Relaxed surfaces of CaB2C6 (Fmm2)

Miller indices refer to the conventional cell with roughly a = 5.2 Å, b = 8.9 Å, c = 9.0 Å. A slab's termination, or an adsorbate's site, needn't be the most stable one. Unless it was free, the lattice is the bulk crystal's, which may come from another functional.

A (010) slab with OH added as an adsorbate (B8C24Ca4HO), relaxed in RPBE with the first 19 atoms held:
38
Lattice="5.2333 0 0 -0.0839 9.0154 0 0 0 24.0366" pbc="T T F"
Ca 5.192 0.011 6.542
B 5.202 3.016 8.445
C 3.851 5.262 8.446
C 2.574 3.031 8.471
C 1.313 3.737 8.461
C 3.848 3.783 8.463
B 1.266 5.255 8.469
C 2.597 5.986 8.454
C 5.141 6.026 8.486
B 2.547 7.506 8.454
C 1.2 8.283 8.532
C 1.295 0.765 8.572
C 0.021 1.489 8.563
C 2.569 1.529 8.551
C 5.149 7.506 8.555
C 3.879 8.243 8.575
B 3.912 0.756 8.654
Ca 1.29 2.391 10.768
Ca 3.816 6.635 10.768
B 3.886 0.777 12.946
C 1.26 0.784 12.997
C -0.004 1.505 13.011
C 2.54 1.55 12.997
B 1.231 5.281 13.042
C 2.572 6.006 13.047
C 5.111 6.048 13.04
C 5.119 7.543 13.013
C 1.168 8.306 13.009
C 3.856 8.264 12.99
C 2.545 3.046 13.055
B 5.173 3.037 13.088
C 1.287 3.755 13.057
C 3.822 3.801 13.059
C 3.825 5.289 13.073
B 2.514 7.533 13.059
Ca 0.053 0.026 15.311
O 1.598 0.046 16.688
H 1.847 0.052 17.62

A (010) slab with H2O added as an adsorbate (B8C24Ca4H2O), relaxed in RPBE with the first 19 atoms held:
39
Lattice="5.2333 0 0 -0.0839 9.0154 0 0 0 24.0366" pbc="T T F"
Ca 5.192 0.011 6.542
B 5.202 3.016 8.445
C 3.851 5.262 8.446
C 2.574 3.031 8.471
C 1.313 3.737 8.461
C 3.848 3.783 8.463
B 1.266 5.255 8.469
C 2.597 5.986 8.454
C 5.141 6.026 8.486
B 2.547 7.506 8.454
C 1.2 8.283 8.532
C 1.295 0.765 8.572
C 0.021 1.489 8.563
C 2.569 1.529 8.551
C 5.149 7.506 8.555
C 3.879 8.243 8.575
B 3.912 0.756 8.654
Ca 1.29 2.391 10.768
Ca 3.816 6.635 10.768
C 1.272 0.747 12.949
B 3.892 0.739 12.859
C -0.002 1.473 12.921
C 2.548 1.514 12.977
C 5.128 7.495 12.998
C 3.859 8.23 12.968
C 1.179 8.269 13.012
C 2.553 3.013 13.075
B 5.181 3 13.058
C 1.291 3.723 13.095
C 3.829 3.767 13.087
B 1.247 5.242 13.1
C 3.832 5.251 13.115
C 2.578 5.975 13.114
C 5.121 6.013 13.075
B 2.528 7.493 13.1
Ca 5.165 0.056 15.006
H 5.002 2.784 15.239
O 5.171 2.27 16.078
H 0.738 2.695 16.435
